Relaxed point defects in BaCdS2 (Pnma)

Each is one defect in a periodic cell, named by the atoms that it adds and removes. Nearby atoms may have rearranged, and its site needn't be the most stable one. Unless it was free, the lattice is the bulk crystal's, which may come from another functional.

One Cd vacancy (Ba16Cd15S32), relaxed in r2SCAN+rVV10:
63
Lattice="7.2451 -8.3773 0 7.2451 8.3773 0 14.4902 0 13.873" pbc="T T T"
S 9.192 -5.235 0.392
S 1.947 -1.048 0.392
S 9.058 -1.016 0.412
S 9.058 3.11 0.412
Cd 10.324 1.047 1.188
Cd 3.039 1.047 1.37
Cd 9.984 -3.1 1.516
Cd 9.984 5.195 1.516
Ba 6.237 -1.186 1.88
Ba 6.237 3.28 1.88
Ba 13.583 -1.01 2.043
Ba 13.583 3.104 2.043
S 11.63 -3.078 3.392
S 11.489 1.047 3.378
S 11.63 5.173 3.392
S 15.475 1.047 3.537
S 11.913 -7.33 3.62
S 8.022 -3.143 3.578
S 15.268 -3.14 3.578
S 6.77 1.047 3.836
Ba 9.855 -1.04 4.997
Ba 9.855 3.134 4.997
Ba 9.996 -5.165 5.058
Ba 17.241 -1.118 5.058
Cd 13.58 -3.136 5.433
Cd 13.58 5.231 5.433
Cd 13.933 1.047 5.57
S 12.775 -0.993 6.544
S 12.775 3.087 6.544
S 12.722 -5.115 6.699
S 19.967 -1.168 6.699
S 16.218 -3.175 7.3
S 9.015 1.047 7.276
S 16.178 1.047 7.272
S 16.218 5.27 7.3
Cd 14.972 -5.293 8.103
Cd 14.972 7.387 8.103
Cd 15.423 -1.087 8.48
Cd 15.423 3.182 8.48
Ba 19.101 1.047 8.822
Ba 19.071 -3.202 8.922
Ba 11.802 1.047 8.892
Ba 19.071 5.296 8.922
S 13.764 -1.015 10.333
S 21.001 -1.048 10.34
S 13.764 3.109 10.333
S 21.001 3.142 10.34
S 17.342 -5.261 10.527
S 17.355 -1.033 10.469
S 24.587 -1.022 10.527
S 17.355 3.128 10.469
Ba 15.514 -3.151 11.897
Ba 22.759 -3.132 11.897
Ba 15.524 1.047 11.928
Ba 22.723 1.047 11.876
Cd 19.11 -1.086 12.248
Cd 19.11 3.18 12.248
Cd 19.086 -5.242 12.25
Cd 26.331 -1.041 12.25
S 19.831 -3.189 13.521
S 19.831 5.284 13.521
S 19.728 1.047 13.576
S 27.079 1.047 13.562
